Relaxed surfaces of PtBi (P63/mmc)

Miller indices refer to the conventional cell with roughly a = 4.4 Å, c = 5.5 Å. A slab's termination, or an adsorbate's site, needn't be the most stable one. Unless it was free, the lattice is the bulk crystal's, which may come from another functional.

A (11-20) slab with H added as an adsorbate (Bi8HPt8), relaxed in RPBE with the first 8 atoms held:
17
Lattice="5.6109 0 0 0 7.729 0 0 0 21.1535" pbc="T T F"
Bi 4.208 2.414 5.94
Bi 1.403 5.315 5.94
Pt 0 0 6.346
Pt 2.805 0 6.346
Pt 0 3.865 8.02
Pt 2.805 3.865 8.02
Bi 1.403 1.336 8.343
Bi 4.208 6.393 8.343
Bi 1.403 5.191 10.279
Bi 4.208 2.55 10.378
Pt 0.003 7.725 10.632
Pt 2.803 7.725 10.631
Pt 2.837 4.005 12.438
Pt 5.58 4.007 12.436
Bi 1.403 1.507 12.667
Bi 4.208 6.469 12.81
H 1.402 4.552 13.308

A (11-20) slab with H added as an adsorbate (Bi8HPt8), relaxed in RPBE with the first 8 atoms held:
17
Lattice="5.6109 0 0 0 7.729 0 0 0 21.1535" pbc="T T F"
Bi 4.208 2.414 5.94
Bi 1.403 5.315 5.94
Pt 0 0 6.346
Pt 2.805 0 6.346
Pt 0 3.865 8.02
Pt 2.805 3.865 8.02
Bi 1.403 1.336 8.343
Bi 4.208 6.393 8.343
Bi 4.214 2.577 10.342
Bi 1.397 5.152 10.342
Pt 0 0 10.631
Pt 2.805 0 10.605
Pt 2.805 3.865 12.39
Pt 0 3.865 12.508
Bi 1.414 1.405 12.718
Bi 4.197 6.324 12.718
H 0 3.865 14.102
